Relaxed surfaces of In2N2Fe3Ni3 (R-3m)

Miller indices refer to the conventional cell with roughly a = 5.5 Å, c = 13.4 Å. A slab's termination, or an adsorbate's site, needn't be the most stable one. Unless it was free, the lattice is the bulk crystal's, which may come from another functional.

A (01-12) slab (9 Fe, 6 In, 6 N and 9 Ni atoms, net moment 7.1 μB), relaxed in r2SCAN with the first 10 atoms held:
30
Lattice="5.4806 0 0 -0.0387 5.5105 0 0 0 24.0258" pbc="T T F"
In 2.624 2.598 11.041
Fe 5.364 2.598 11.041
Ni 2.604 5.353 11.041
In 5.344 5.353 11.041
Fe 1.239 1.181 12.977
Ni 3.979 1.181 12.977
N 5.335 2.552 12.985
Fe 1.219 3.936 12.977
Ni 3.96 3.936 12.977
N 2.585 5.32 12.969
In 2.63 2.745 6.925
In -0.017 5.418 6.931
Fe 2.795 0.066 7.239
Ni 5.394 2.655 7.274
Ni 1.282 1.263 9.11
Fe 4.036 1.263 9.11
N 5.401 2.64 9.117
Ni 1.27 4.016 9.088
Fe 4.005 4.014 9.087
N 2.619 5.387 9.121
Ni 5.303 2.515 14.902
Fe 2.54 5.265 14.898
In 5.297 5.273 14.945
In 2.572 2.524 14.953
Ni 1.213 1.123 16.748
Fe 3.964 1.122 16.831
Ni 1.197 3.886 16.766
Fe 3.942 3.874 16.839
N 5.312 2.504 16.866
N 2.556 5.251 16.861

A (0001) slab (9 Fe, 6 In, 6 N and 9 Ni atoms, net moment 8.2 μB), relaxed in r2SCAN with the first 10 atoms held:
30
Lattice="5.4121 0 0 -2.7061 4.8004 0 0 0 26.7236" pbc="T T F"
Ni 0 1.524 11.67
In 2.706 1.524 11.67
Ni -1.353 3.924 11.67
Ni 1.353 3.924 11.67
N 0 3.123 12.787
Fe 1.353 2.309 13.92
Fe 4.059 2.309 13.92
Fe 0 4.709 13.92
In 2.706 4.709 13.92
N 2.706 1.494 15.054
In 2.706 4.711 6.807
Ni -1.272 2.369 7.33
Ni 1.272 2.369 7.33
Ni 0 4.618 7.359
N 2.706 1.522 8.224
Fe 1.349 0.721 9.411
Fe 4.063 0.721 9.411
Fe 2.706 3.132 9.411
In 0 3.118 9.464
N 2.706 4.714 10.52
In 0 3.098 16.146
Ni 1.367 0.689 16.166
Ni 4.045 0.689 16.166
Ni 2.706 3.088 16.157
N 2.706 4.705 17.309
Fe 0 1.544 18.364
Fe -1.351 3.866 18.414
Fe 1.351 3.866 18.414
In 2.706 1.471 18.602
N 0 3.054 19.356

A (10-11) slab (9 Fe, 6 In, 6 N and 9 Ni atoms, net moment 6.5 μB), relaxed in r2SCAN with the first 10 atoms held:
30
Lattice="5.4121 0 0 -2.7061 4.766 0 0 0 26.8142" pbc="T T F"
Ni 1.353 0.802 11.703
Ni 4.059 0.802 11.703
In 0 3.185 11.703
Fe 2.706 3.185 11.703
N 2.706 1.593 12.826
In 0 0.012 13.969
Ni 2.706 0.012 13.969
Fe -1.353 2.395 13.969
Fe 1.353 2.395 13.969
N 0 3.196 15.112
In 2.706 4.712 6.809
Fe 2.706 0.039 7.231
Ni 1.434 2.286 7.362
Ni 3.978 2.286 7.362
N 0 3.163 8.224
Fe -1.361 3.978 9.418
Fe 1.361 3.978 9.418
Ni 0 1.596 9.471
In 2.706 1.583 9.487
N 0 0.005 10.557
Fe 0 1.607 16.229
In 2.706 1.585 16.209
Ni -1.349 3.977 16.231
Ni 1.349 3.977 16.231
N 0 0.008 17.387
Ni 2.706 3.118 18.42
Fe 1.369 0.876 18.477
Fe 4.043 0.876 18.477
In 0 3.242 18.688
N 2.706 1.615 19.44

A (11-23) slab (15 Fe, 10 In, 10 N and 15 Ni atoms, net moment 12.9 μB), relaxed in r2SCAN with the first 20 atoms held:
50
Lattice="5.4806 0 0 2.6336 9.0561 0 0 0 26.6971" pbc="T T F"
N 5.335 6.448 11.302
In 2.662 0.677 11.881
Fe 5.402 0.677 11.881
Ni 3.979 5.205 11.881
Fe 6.719 5.205 11.881
N 2.623 3.962 12.46
Fe 1.258 2.714 13.059
Ni 3.998 2.714 13.059
In 2.575 7.242 13.059
Ni 5.315 7.242 13.059
N 5.373 1.466 13.657
Fe 1.277 0.223 14.237
Ni 4.018 0.223 14.237
Fe 2.594 4.751 14.237
In 5.334 4.751 14.237
N 5.296 8.036 14.816
In 2.613 2.26 15.414
Ni 5.354 2.26 15.414
Fe 3.93 6.788 15.414
Ni 6.671 6.788 15.414
In 5.523 1.679 7.06
Fe 2.785 1.524 7.336
In 5.277 8.002 8.135
Fe 4.029 3.636 8.431
Ni 2.538 8.363 8.38
Ni 1.213 3.562 8.594
N 2.652 2.384 9.006
In 2.534 5.799 8.968
Fe 5.29 5.621 9.505
Ni 1.347 1.078 9.578
Fe 4.048 1.122 9.58
N 8.068 8.945 10.128
Ni 2.677 3.185 10.743
In 5.376 3.162 10.739
Ni 3.948 7.66 10.658
Fe 6.706 7.672 10.69
N 2.571 5.506 16.077
Fe 3.986 4.306 16.639
Ni 6.664 4.301 16.636
Fe 5.25 8.81 16.551
In 7.995 8.874 16.556
N 5.344 3.044 17.204
Ni 1.255 1.825 17.637
Fe 3.964 1.851 17.712
Ni 2.58 6.467 17.773
In 5.34 6.277 17.878
N 2.613 0.676 18.318
Ni 3.977 8.395 18.743
Fe 6.592 8.424 18.819
N 2.54 7.513 19.248
